Relaxed surfaces of CdS (C2/m)

Miller indices refer to the conventional cell with roughly a = 21.5 Å, b = 4.2 Å, c = 26.0 Å, beta = 113.0°. A slab's termination, or an adsorbate's site, needn't be the most stable one. Unless it was free, the lattice is the bulk crystal's, which may come from another functional.

A (001) slab (20 Cd and 20 S atoms), relaxed in r2SCAN+rVV10 with the first 24 atoms held:
40
Lattice="4.2502 0 0 -2.1251 10.7299 0 0 0 36.1765" pbc="T T F"
S 0 6.171 11.492
Cd 2.125 4.834 11.761
S 2.125 9.586 11.826
Cd 0 1.399 12.001
Cd 0 6.215 14.164
S 2.125 4.877 14.421
Cd 2.125 9.584 14.383
S 0 1.4 14.561
S 0 8.499 15.189
Cd 2.125 2.53 15.318
Cd 0 8.369 17.723
S 2.125 2.326 17.855
S 0 5.952 18.413
S 2.125 9.447 18.555
Cd 0 1.259 18.692
Cd 2.125 4.651 18.767
Cd 0 6.079 21.063
Cd 2.125 9.471 21.138
S 0 1.283 21.274
S 2.125 4.778 21.417
S 0 8.404 21.974
Cd 2.125 2.361 22.107
Cd 0 8.2 24.511
S 2.125 2.231 24.64
S 0 1.771 7.371
Cd 2.125 10.088 8.018
S 0 8.873 8.296
Cd 2.125 2.071 8.566
Cd 0 8.611 10.784
S 2.125 2.423 11.045
S 0 5.817 25.181
S 2.125 9.291 25.299
Cd 0 1.068 25.418
Cd 2.125 4.577 25.516
Cd 0 6.097 27.858
Cd 2.125 9.144 27.906
S 0 1.059 28.051
S 2.125 4.713 28.179
Cd 2.125 2.282 28.257
S 0 8.312 28.891

A (20-1) slab (20 Cd and 20 S atoms), relaxed in r2SCAN+rVV10 with the first 14 atoms held:
40
Lattice="4.2502 0 0 2.1251 23.9629 0 0 0 22.9264" pbc="T T F"
Cd 2.125 2.73 10.892
Cd 2.125 9.614 10.948
Cd 4.25 19.903 10.915
S 2.125 5.267 10.951
S 4.25 22.444 11.048
S 4.25 15.629 11.152
S 2.125 11.979 11.846
S 4.25 8.659 11.942
S 4.25 1.929 11.993
Cd 4.25 6.104 12.013
Cd 4.25 13.302 12.128
Cd 2.125 16.618 12.139
S 2.125 19.177 12.065
Cd 2.125 23.311 12.09
S 4.25 6.008 7.306
S 2.125 22.958 7.314
S 2.125 16.024 7.448
Cd 4.25 1.36 7.951
Cd 2.125 18.43 7.992
Cd 4.25 8.327 8.162
S 2.125 2.566 8.335
Cd 2.125 5.301 8.349
S 4.25 19.634 8.372
S 2.125 9.584 8.457
Cd 4.25 22.393 8.46
Cd 4.25 15.685 8.661
Cd 2.125 11.554 14.421
Cd 4.25 8.643 14.527
Cd 4.25 1.911 14.588
S 4.25 5.99 14.585
S 2.125 23.214 14.637
S 2.125 16.556 14.709
Cd 2.125 19.171 14.695
S 4.25 12.974 14.784
Cd 2.125 4.812 15.027
Cd 4.25 15.349 15.045
Cd 4.25 22.066 15.128
S 2.125 9.423 15.591
S 2.125 2.492 15.746
S 4.25 19.754 15.846

A (31-2) slab (60 Cd and 60 S atoms), relaxed in r2SCAN+rVV10:
120
Lattice="12.481 0 0 0.5039 24.0517 0 0 0 25.7955" pbc="T T F"
S 11.999 14.651 7.718
S 3.758 15.115 7.798
S 7.779 15.424 7.814
S 11.757 21.446 8.195
S 3.471 22.183 8.252
Cd 11.423 12.486 8.351
S 7.582 22.189 8.398
S 10.156 10.566 8.748
Cd 3.998 17.335 8.717
S 11.092 4.276 8.786
Cd 7.617 17.629 8.802
S 2.755 4.949 8.895
S 6.86 4.9 8.932
Cd 5.84 14.23 8.973
Cd 12.101 19.189 8.98
Cd 1.582 15.154 9.051
Cd 9.967 15.391 9.075
Cd 3.248 0.335 9.223
S 6.464 11.824 9.234
Cd 7.033 0.36 9.411
Cd 11.255 1.987 9.517
S 1.598 17.83 9.473
Cd 5.488 21.394 9.511
Cd 1.249 22.254 9.47
S 10.012 17.927 9.59
Cd 9.781 21.94 9.623
S 5.679 18.818 9.712
Cd 3.077 7.156 9.829
S 0.897 0.833 10.028
Cd 6.836 7.115 9.979
Cd 11.075 8.702 10.002
Cd 4.798 4.148 10.122
S 9.394 0.513 10.236
Cd 9.054 4.674 10.163
Cd 0.551 5.04 10.153
S 5.077 1.567 10.289
Cd 8.666 11.828 10.442
S 0.748 7.774 10.637
S 9.211 7.244 10.752
S 4.921 8.331 10.928
Cd 5.642 10.801 11.298
S 9.741 14.047 11.277
S 5.498 15.138 11.421
S 1.49 14.617 11.54
Cd 1.618 17.239 11.941
Cd 5.572 17.648 12.019
S 9.62 21.01 12.014
S 1.197 21.615 11.972
S 5.315 21.894 12.035
Cd 9.838 18.48 12.061
Cd 0.886 0.141 12.465
S 8.068 10.453 12.533
Cd 4.897 0.382 12.58
S 8.946 3.754 12.56
S 4.617 4.634 12.636
Cd 7.741 14.913 12.555
Cd 9.152 1.221 12.675
S 0.578 4.629 12.67
Cd 3.658 13.96 12.684
Cd 11.708 14.854 12.67
Cd 0.732 7.218 13.125
Cd 8.782 8.112 13.112
S 11.861 17.443 13.125
Cd 3.288 20.85 13.121
Cd 4.699 7.159 13.241
S 7.823 17.437 13.159
S 3.494 18.317 13.236
Cd 7.543 21.69 13.215
S 4.372 11.619 13.263
Cd 11.554 21.93 13.331
Cd 2.602 3.591 13.734
S 7.125 0.178 13.761
S 11.243 0.456 13.823
S 2.82 1.061 13.782
Cd 6.868 4.424 13.777
Cd 10.822 4.832 13.854
S 10.95 7.454 14.256
S 6.942 6.933 14.375
S 2.699 8.025 14.518
Cd 6.798 11.27 14.498
S 7.519 13.74 14.868
S 3.229 14.827 15.044
S 11.692 14.298 15.158
Cd 3.774 10.243 15.354
S 7.363 20.504 15.507
Cd 11.889 17.031 15.642
Cd 3.385 17.398 15.632
S 3.046 21.558 15.559
Cd 7.642 17.923 15.674
Cd 1.364 13.37 15.794
Cd 5.604 14.957 15.817
S 11.543 21.238 15.768
Cd 9.363 14.915 15.966
S 6.761 3.254 16.084
Cd 2.659 0.131 16.173
S 2.428 4.145 16.205
Cd 6.952 0.677 16.285
S 10.842 4.241 16.322
Cd 1.185 20.084 16.278
Cd 11.695 23.869 16.325
Cd 5.407 21.712 16.385
S 5.976 10.248 16.562
Cd 9.192 21.737 16.573
Cd 2.473 6.68 16.721
Cd 10.858 6.918 16.744
Cd 0.339 2.883 16.815
Cd 6.6 7.841 16.822
S 9.685 17.123 16.901
S 5.58 17.172 16.863
Cd 4.823 4.442 16.993
S 2.284 11.505 17.048
S 1.348 17.796 17.009
Cd 8.442 4.736 17.078
Cd 1.017 9.585 17.444
S 5.362 23.934 17.397
S 9.473 23.94 17.543
S 0.683 0.625 17.6
S 4.661 6.648 17.982
S 8.682 6.956 17.997
S 0.441 7.42 18.077

A (31-2) slab (100 Cd and 100 S atoms), relaxed in r2SCAN+rVV10:
200
Lattice="12.481 0 0 0.5039 24.0517 0 0 0 33.0735" pbc="T T F"
S 11.976 14.706 7.792
S 7.78 15.398 7.848
S 3.749 15.066 7.857
S 11.748 21.456 8.228
S 3.464 22.126 8.252
Cd 11.392 12.528 8.353
S 7.566 22.128 8.386
Cd 3.965 17.319 8.692
S 11.102 4.282 8.791
S 10.147 10.608 8.788
Cd 7.584 17.622 8.775
S 2.81 4.906 8.89
S 6.904 4.903 8.928
Cd 5.848 14.228 9.048
Cd 12.066 19.176 8.955
Cd 3.219 0.312 9.144
Cd 1.58 15.134 9.117
S 6.524 11.827 9.216
Cd 9.939 15.418 9.169
Cd 7.007 0.323 9.332
S 1.573 17.836 9.444
Cd 11.235 1.977 9.477
Cd 1.262 22.204 9.502
S 9.961 17.971 9.595
Cd 5.477 21.384 9.55
Cd 9.755 21.929 9.64
S 5.642 18.804 9.679
Cd 3.1 7.137 9.775
Cd 6.874 7.136 9.93
S 0.883 0.819 9.969
Cd 11.117 8.722 9.958
Cd 4.859 4.13 10.132
Cd 0.604 4.964 10.131
S 9.357 0.523 10.174
S 5.056 1.539 10.2
Cd 9.087 4.717 10.195
Cd 8.683 11.883 10.514
S 0.759 7.714 10.563
S 9.231 7.303 10.742
S 4.937 8.329 10.872
Cd 5.677 10.794 11.256
S 9.685 14.109 11.38
S 5.527 15.125 11.496
S 1.493 14.665 11.614
Cd 1.562 17.298 11.916
Cd 5.533 17.645 11.979
S 1.255 21.631 12.02
Cd 9.787 18.554 12.055
S 9.564 21.078 12.05
S 5.326 21.879 12.068
Cd 0.904 0.173 12.409
Cd 4.875 0.378 12.493
Cd 9.111 1.252 12.594
S 8.931 3.779 12.573
S 8.046 10.532 12.606
S 0.608 4.532 12.653
S 4.69 4.521 12.655
Cd 11.699 14.835 12.734
Cd 3.642 14.068 12.806
Cd 7.736 15.013 12.752
Cd 0.711 7.127 13.03
Cd 4.761 7.049 13.117
Cd 8.841 8.205 13.097
S 11.807 17.47 13.08
S 4.381 11.677 13.18
S 7.764 17.566 13.175
S 3.464 18.339 13.204
Cd 3.318 20.885 13.249
Cd 11.566 21.922 13.291
Cd 7.523 21.769 13.351
S 7.082 0.287 13.727
S 11.229 0.485 13.697
S 2.83 1.053 13.762
Cd 2.635 3.597 13.807
Cd 6.905 4.42 13.917
Cd 10.854 4.746 13.854
S 10.976 7.39 14.209
S 6.99 6.969 14.289
S 2.731 7.827 14.384
Cd 6.73 11.617 14.447
Cd 3.556 10.131 14.984
S 7.494 13.94 15.065
S 11.769 14.348 15.222
S 3.321 14.804 15.209
Cd 3.359 17.346 15.52
Cd 11.879 16.985 15.554
Cd 7.633 18.184 15.623
S 7.378 20.72 15.648
S 11.568 21.296 15.744
S 3.188 21.473 15.716
Cd 11.729 23.903 16.139
Cd 3.222 24.04 16.055
Cd 6.925 0.901 16.178
S 6.784 3.432 16.236
S 2.53 4.095 16.282
S 10.929 4.217 16.329
S 5.869 10.124 16.289
Cd 1.411 13.645 16.391
Cd 9.538 14.566 16.399
Cd 5.54 14.778 16.44
Cd 2.558 6.633 16.633
Cd 11.041 6.846 16.675
Cd 6.687 7.766 16.682
S 9.65 17.194 16.744
S 2.229 11.288 16.784
S 5.568 17.317 16.791
S 1.314 17.979 16.837
Cd 1.173 20.51 16.895
Cd 9.354 21.56 16.935
Cd 5.38 21.423 17.018
S 9.011 0.115 17.33
S 0.72 0.692 17.425
S 5.414 23.99 17.357
Cd 0.465 3.227 17.45
Cd 8.7 4.427 17.52
Cd 4.739 4.065 17.553
S 4.777 6.608 17.864
S 8.81 7.063 17.852
S 0.604 7.471 18.008
Cd 4.542 11.28 18.089
Cd 1.368 9.794 18.626
S 5.367 13.585 18.689
S 1.108 14.442 18.784
S 9.603 14.022 18.864
Cd 9.725 16.665 19.219
Cd 1.193 16.991 19.157
Cd 5.463 17.814 19.266
S 5.268 20.359 19.312
S 1.016 21.124 19.346
S 9.35 20.927 19.376
Cd 1.079 23.694 19.723
Cd 4.78 0.526 19.825
Cd 9.517 23.541 19.782
S 4.634 3.072 19.87
S 0.334 3.845 19.898
S 3.717 9.734 19.893
S 8.772 3.942 19.993
Cd 11.738 13.207 19.977
Cd 7.387 14.284 20.043
Cd 3.337 14.363 19.957
Cd 0.362 6.398 20.321
Cd 8.88 6.576 20.34
Cd 4.456 7.343 20.267
S 3.408 16.891 20.419
S 7.49 16.88 20.421
S 12.533 10.879 20.468
S 11.648 17.632 20.501
Cd 11.468 20.159 20.48
Cd 3.223 21.033 20.581
Cd 7.194 21.238 20.665
S 11.015 0.334 21.023
Cd 10.792 2.857 21.018
S 3.276 23.584 21.005
Cd 2.565 3.767 21.095
S 7.347 23.832 21.054
Cd 6.536 4.113 21.158
S 6.605 6.747 21.459
S 2.571 6.286 21.578
S 10.894 7.302 21.694
Cd 2.421 10.618 21.817
S 3.161 13.083 22.202
S 11.348 14.109 22.331
S 7.339 13.697 22.51
Cd 11.896 9.529 22.56
Cd 7.494 16.447 22.942
Cd 11.492 16.695 22.878
Cd 3.239 17.282 22.941
S 3.042 19.873 22.873
S 11.222 20.888 22.9
Cd 9.462 12.69 23.116
Cd 1.224 14.275 23.143
S 7.215 20.592 23.104
Cd 4.998 14.274 23.299
S 2.456 2.607 23.395
Cd 11.328 23.534 23.433
Cd 2.621 0.028 23.523
S 10.618 3.441 23.478
S 6.525 3.575 23.629
Cd 9.344 19.435 23.597
Cd 7.339 23.259 23.571
Cd 1.091 21.088 23.741
Cd 10.64 5.993 23.905
S 1.574 9.584 23.858
Cd 4.879 21.099 23.93
Cd 6.518 6.277 23.956
Cd 2.25 7.183 24.025
Cd 8.513 2.235 24.119
S 1.194 16.508 24.145
S 5.288 16.505 24.184
Cd 0.514 3.79 24.298
S 10.432 10.804 24.285
S 9.477 17.129 24.282
Cd 4.133 4.092 24.381
Cd 9.187 8.883 24.72
S 1.036 23.335 24.688
S 5.138 23.337 24.821
S 9.334 24.007 24.846
S 0.318 6.014 25.225
S 4.349 6.346 25.216
S 8.603 6.706 25.281

A (010) slab (100 Cd and 100 S atoms), relaxed in r2SCAN+rVV10:
200
Lattice="21.4599 0 0 10.0534 23.9533 0 0 0 22.8804" pbc="T T F"
S 15.703 1.47 7.004
S 8.528 2.146 7.046
S 5.598 5.553 7.039
S 8.496 8.659 7.032
S 11.838 11.464 7.033
S 19.675 12.489 7.033
S 23.017 15.294 7.032
S 25.915 18.4 7.039
S 22.985 21.808 7.046
S 15.81 22.483 7.004
S 1.375 1.308 7.098
S 12.718 4.7 7.054
S 19.877 5.405 7.087
S 22.574 8.06 7.077
S 15.26 8.498 7.066
S 16.253 15.455 7.066
S 8.939 15.893 7.077
S 11.637 18.548 7.087
S 18.796 19.253 7.054
S 30.139 22.646 7.098
Cd 6.534 0.825 7.413
Cd 24.98 23.129 7.413
Cd 14.622 6.148 7.464
Cd 9.472 10.822 7.543
Cd 22.041 13.132 7.543
Cd 16.891 17.805 7.464
Cd 7.605 4.339 7.649
Cd 6.251 7.913 7.589
Cd 13.069 9.448 7.629
Cd 18.444 14.506 7.629
Cd 25.262 16.04 7.589
Cd 23.909 19.615 7.649
Cd 20.428 1.138 7.659
Cd 13.621 2.528 7.704
Cd 22.286 5.629 7.665
Cd 20.171 7.833 7.662
Cd 11.342 16.12 7.662
Cd 9.227 18.324 7.665
Cd 17.892 21.426 7.704
Cd 11.086 22.815 7.659
Cd 9.536 1.382 9.218
Cd 2.395 2.044 9.243
Cd 18.814 4.748 9.238
S 16.38 5.492 9.239
Cd 23.465 8.992 9.212
Cd 8.048 14.962 9.212
S 15.133 18.461 9.239
Cd 12.7 19.205 9.238
Cd 29.118 21.909 9.243
Cd 21.978 22.571 9.218
Cd 16.773 1.121 9.272
S 12.089 1.251 9.258
S 4.892 1.551 9.258
S 9.206 5.345 9.322
Cd 11.753 5.341 9.279
Cd 4.453 5.736 9.28
Cd 9.302 7.897 9.319
S 11.857 7.953 9.29
Cd 16.468 8.164 9.264
S 4.513 8.437 9.314
Cd 19.894 11.355 9.272
S 22.573 11.401 9.285
S 8.941 12.552 9.285
Cd 11.619 12.599 9.272
S 27 15.516 9.314
Cd 15.045 15.789 9.264
S 19.656 16 9.29
Cd 22.211 16.056 9.319
Cd 27.06 18.218 9.28
Cd 19.76 18.612 9.279
S 22.307 18.608 9.322
S 26.621 22.402 9.258
S 19.425 22.703 9.258
Cd 14.74 22.832 9.272
S 19.05 2.184 9.394
S 2.205 4.609 9.408
S 18.869 9.029 9.377
S 12.644 14.924 9.377
S 29.308 19.344 9.408
S 12.464 21.769 9.394
Cd 6.097 1.165 11.44
S 1.338 1.285 11.44
Cd 20.243 1.3 11.44
S 15.509 1.494 11.44
S 8.47 2.037 11.44
Cd 13.041 2.063 11.44
Cd 8.119 4.559 11.44
S 12.867 4.627 11.44
S 5.775 5.487 11.44
S 19.904 5.466 11.44
Cd 22.473 5.529 11.44
Cd 15.164 5.72 11.44
Cd 19.985 8.028 11.44
S 22.543 8.105 11.44
Cd 5.839 8.15 11.44
S 15.207 8.413 11.44
S 8.281 8.892 11.44
Cd 12.724 8.927 11.44
Cd 9.175 11.277 11.44
S 11.854 11.314 11.44
S 19.659 12.64 11.44
Cd 22.338 12.677 11.44
Cd 18.789 15.027 11.44
S 23.232 15.061 11.44
S 16.306 15.54 11.44
S 8.97 15.848 11.44
Cd 25.674 15.803 11.44
Cd 11.528 15.926 11.44
Cd 16.349 18.233 11.44
Cd 9.04 18.425 11.44
S 11.61 18.487 11.44
S 25.739 18.467 11.44
S 18.647 19.327 11.44
Cd 23.394 19.394 11.44
Cd 18.472 21.891 11.44
S 23.044 21.916 11.44
S 16.004 22.46 11.44
Cd 11.271 22.653 11.44
S 30.175 22.668 11.44
Cd 25.417 22.788 11.44
S 19.05 2.184 13.486
S 2.205 4.609 13.473
S 18.869 9.029 13.503
S 12.644 14.924 13.503
S 29.308 19.344 13.473
S 12.464 21.769 13.486
Cd 16.773 1.121 13.609
S 12.089 1.251 13.622
S 4.892 1.551 13.622
Cd 2.395 2.044 13.637
Cd 18.814 4.748 13.643
S 9.206 5.345 13.558
Cd 11.753 5.341 13.601
S 16.38 5.492 13.642
Cd 4.453 5.736 13.601
Cd 9.302 7.897 13.562
S 11.857 7.953 13.59
Cd 16.468 8.164 13.616
S 4.513 8.437 13.566
Cd 19.894 11.355 13.608
S 22.573 11.401 13.596
S 8.941 12.552 13.596
Cd 11.619 12.599 13.608
S 27 15.516 13.566
Cd 15.045 15.789 13.616
S 19.656 16 13.59
Cd 22.211 16.056 13.562
Cd 27.06 18.218 13.601
S 15.133 18.461 13.642
Cd 19.76 18.612 13.601
S 22.307 18.608 13.558
Cd 12.7 19.205 13.643
Cd 29.118 21.909 13.637
S 26.621 22.402 13.622
S 19.425 22.703 13.622
Cd 14.74 22.832 13.609
Cd 9.536 1.382 13.662
Cd 23.465 8.992 13.669
Cd 8.048 14.962 13.669
Cd 21.978 22.571 13.662
Cd 20.428 1.138 15.221
Cd 13.621 2.528 15.177
Cd 7.605 4.339 15.231
Cd 22.286 5.629 15.216
Cd 20.171 7.833 15.219
Cd 11.342 16.12 15.219
Cd 9.227 18.324 15.216
Cd 23.909 19.615 15.231
Cd 17.892 21.426 15.177
Cd 11.086 22.815 15.221
Cd 6.251 7.913 15.292
Cd 13.069 9.448 15.251
Cd 9.472 10.822 15.338
Cd 22.041 13.132 15.338
Cd 18.444 14.506 15.251
Cd 25.262 16.04 15.292
Cd 14.622 6.148 15.416
Cd 16.891 17.805 15.416
Cd 6.534 0.825 15.468
Cd 24.98 23.129 15.468
S 1.375 1.308 15.782
S 8.528 2.146 15.835
S 12.718 4.7 15.827
S 19.877 5.405 15.794
S 5.598 5.553 15.842
S 22.574 8.06 15.803
S 15.26 8.498 15.814
S 8.496 8.659 15.848
S 11.838 11.464 15.848
S 19.675 12.489 15.848
S 23.017 15.294 15.848
S 16.253 15.455 15.814
S 8.939 15.893 15.803
S 25.915 18.4 15.842
S 11.637 18.548 15.794
S 18.796 19.253 15.827
S 22.985 21.808 15.835
S 30.139 22.646 15.782
S 15.703 1.47 15.877
S 15.81 22.483 15.877

A (11-1) slab (60 Cd and 60 S atoms), relaxed in r2SCAN+rVV10 with the first 47 atoms held:
120
Lattice="10.9384 0 0 -0.2508 24.0556 0 0 0 27.3831" pbc="T T F"
S 4.977 15.174 11.341
Cd 8.74 7.522 11.382
Cd 5.02 17.834 11.596
Cd 0.298 5.104 11.655
S 8.324 12.138 11.726
Cd 7.378 14.484 11.755
S 0.296 7.65 11.89
S 4.762 22.07 11.937
S 7.261 18.814 12.133
Cd 5.137 0.65 12.205
Cd -0.014 12.272 12.256
Cd 7.133 21.339 12.341
S 4.916 4.982 12.562
S 0.878 14.599 12.649
S 7.418 1.516 12.739
Cd 4.958 7.63 12.815
Cd 7.218 4.046 12.933
Cd 0.993 18.857 13.065
Cd 3.252 15.274 13.183
S 0.792 21.387 13.26
S 7.332 8.305 13.35
S 3.295 17.922 13.437
Cd 1.078 1.564 13.658
Cd 8.225 10.632 13.743
Cd 3.073 22.253 13.793
S 0.949 4.089 13.866
S 3.449 0.834 14.062
S 7.914 15.253 14.109
Cd 0.832 8.419 14.243
S 10.825 10.765 14.272
Cd 7.912 17.799 14.344
Cd 3.19 5.07 14.403
Cd 10.408 15.382 14.617
S 3.234 7.729 14.657
S 7.778 21.957 14.702
Cd 8.052 0.472 14.944
S 10.41 17.931 14.853
Cd 10.271 22.047 15.206
S 7.913 4.588 15.297
S 10.545 0.563 15.449
Cd 7.915 7.138 15.534
S 4.151 14.79 15.493
Cd 4.194 17.45 15.748
Cd 10.411 4.72 15.806
S 7.498 11.754 15.878
Cd 6.552 14.1 15.907
S 10.409 7.266 16.042
S 5.769 15.409 7.166
S 9.131 12.412 7.492
S 5.437 22.469 7.65
Cd 6.325 17.705 7.82
S 8.259 19.159 7.914
Cd 7.816 14.395 8.044
Cd 6.412 0.627 8.345
S 5.551 5.392 8.299
Cd 0.383 13.116 8.371
S 1.631 15.179 8.363
S 8.402 1.974 8.525
Cd 7.341 21.309 8.639
Cd 4.01 15.505 9.007
S 1.549 21.831 8.961
Cd 6.186 7.655 9.052
S 8.411 8.563 9.129
Cd 7.422 4.126 9.181
S 4.208 18.22 9.223
Cd 2.14 19.525 9.42
S 1.641 4.588 9.619
Cd 8.935 10.948 9.557
Cd 3.801 22.659 9.605
S 4.369 1.24 9.863
S 8.791 15.661 10.01
Cd 2.128 2.266 10.107
S 0.683 11.188 10.058
Cd 3.897 5.418 10.229
Cd 8.784 18.242 10.188
Cd 0.406 15.8 10.449
S 4.098 8.135 10.477
Cd 1.837 9.091 10.573
S 8.573 22.395 10.553
S 0.344 18.332 10.707
Cd 8.917 0.955 10.766
Cd 0.182 22.327 10.973
S 8.718 4.98 11.168
S 0.466 0.866 11.315
S 3.91 21.669 16.087
S 6.389 18.574 16.186
Cd 4.157 0.315 16.429
Cd 10.166 11.701 16.491
Cd 6.319 21.113 16.605
S 4.042 4.683 16.749
S 0.124 14.084 16.743
S 6.476 1.231 16.755
Cd 3.943 7.368 17.033
Cd 6.363 3.759 17.146
Cd 2.269 15.259 17.081
Cd 0.269 18.266 17.273
S 6.399 7.999 17.445
S 0.006 20.865 17.386
Cd 7.76 10.041 17.704
Cd 2.094 22.098 17.749
S 2.633 17.571 17.753
Cd 0.392 0.975 17.862
S 0.238 3.567 17.951
Cd 7.384 17.314 18.023
Cd 2.089 5.128 18.321
S 6.954 14.848 18.292
Cd 9.41 15.099 18.275
S 2.735 0.341 18.486
Cd -0.024 8.099 18.484
S 9.973 10.467 18.64
Cd 7.496 0.092 18.663
Cd 9.277 21.87 18.893
S 2.398 7.452 18.984
S 6.815 21.659 18.971
S 9.64 17.469 19.057
Cd 7.314 6.577 19.249
Cd 9.411 4.414 19.427
S 6.947 4.11 19.541
S 9.757 0.205 19.656
S 9.577 6.791 20.204

A (110) slab (60 Cd and 60 S atoms), relaxed in r2SCAN+rVV10 with the first 47 atoms held:
120
Lattice="10.9384 0 0 -1.0765 24.0328 0 0 0 27.2813" pbc="T T F"
Cd 4.958 8.559 11.345
S 7.914 16.291 11.302
S 4.916 5.907 11.553
S -0.528 19.057 11.573
Cd 8.225 11.676 11.74
S 7.332 9.316 11.755
Cd -0.53 16.506 11.78
Cd 5.137 1.579 11.95
Cd 7.218 5.05 12.081
S 3.936 22.969 12.141
S -0.114 11.899 12.239
S 7.418 2.524 12.326
Cd 4.194 18.738 12.537
Cd 0.832 9.583 12.616
S 4.151 16.074 12.746
Cd 6.307 22.319 12.665
S 6.435 19.796 12.896
S 0.949 5.253 12.992
S 3.234 8.975 13.142
Cd 1.078 2.73 13.223
Cd 6.552 15.466 13.273
Cd 3.19 6.311 13.351
S 7.498 13.151 13.649
S -0.034 22.525 13.562
S 3.449 2.081 13.747
Cd 0.167 20 13.808
Cd 2.247 23.47 13.938
Cd 7.915 8.544 14.108
Cd 10.098 13.373 14.148
S 0.053 15.733 14.133
S 7.913 5.992 14.315
S 2.469 19.142 14.335
Cd 2.426 16.49 14.543
S 10.409 8.758 14.586
Cd 8.052 1.877 14.679
Cd 10.411 6.21 14.794
S 6.952 23.335 14.884
S 10.545 2.053 15.16
Cd 7.087 19.179 15.25
Cd 9.445 23.511 15.365
Cd 4.133 8.898 15.501
S 7.088 16.63 15.458
S 4.09 6.246 15.709
S 9.584 19.396 15.728
S 6.506 9.655 15.911
Cd 7.399 12.015 15.896
Cd 9.583 16.844 15.936
S 5.614 5.665 7.296
S 8.438 8.802 7.54
Cd 6.14 8.054 7.721
S 4.622 22.626 7.84
S 0.766 11.726 7.999
Cd 6.418 0.896 8.145
S 8.398 2.269 8.096
Cd 9.339 10.993 8.061
Cd 7.458 4.523 8.378
S 4.859 15.617 8.528
S 1.691 4.966 8.658
S 7.406 19.397 8.66
Cd 5.438 17.99 8.799
Cd 1.801 9.741 8.927
S 4.038 8.663 8.984
Cd 6.523 21.652 9.018
Cd 3.923 5.926 9.17
S 0.723 22.216 9.253
S 4.377 1.739 9.54
S 8.39 12.842 9.492
Cd 6.913 14.811 9.54
Cd 2.132 2.769 9.588
Cd 2.985 23.123 9.739
S 0.774 15.541 9.9
Cd 8.781 8.182 9.981
Cd 0.14 13.172 10.028
S 3.374 18.755 10.14
Cd 1.262 20.009 10.11
S 8.772 5.651 10.208
Cd 3.132 16.046 10.393
Cd 8.913 1.634 10.475
S 0.345 8.388 10.451
Cd 0.39 5.809 10.585
S 7.745 23.053 10.719
S 0.463 1.639 11.035
Cd 7.918 18.878 11.058
Cd -0.645 23.056 11.146
Cd 4.171 2.008 16.162
Cd 6.433 5.506 16.324
S 3.092 23.302 16.298
S 6.499 2.94 16.352
S 10.037 12.158 16.366
Cd 3.277 19.209 16.72
Cd 0.102 9.829 16.863
S 3.437 16.442 16.855
S 5.537 20.28 16.902
Cd 5.502 22.849 16.91
S 0.27 5.442 17.096
Cd 2.173 6.988 17.19
S 2.532 9.381 17.407
Cd 0.395 2.876 17.463
Cd 5.833 15.696 17.525
S -0.793 22.735 17.709
Cd 2.358 -0.001 17.856
S 6.65 13.336 17.931
Cd 9.037 13.818 17.926
Cd 7.434 8.682 17.96
Cd -0.578 20.156 18.05
S 2.749 2.387 18.184
S -0.706 15.966 18.33
Cd 1.543 17.049 18.306
Cd 7.519 2.13 18.42
Cd 9.487 6.536 18.454
S 7.025 6.278 18.612
S 1.743 19.467 18.693
S 9.708 9.01 18.855
Cd 6.512 19.36 18.934
Cd 8.465 23.95 19.034
S 6.004 23.768 19.155
S 9.781 2.407 19.374
Cd 8.615 17.33 19.622
S 6.171 16.987 19.671
S 8.76 19.792 19.944
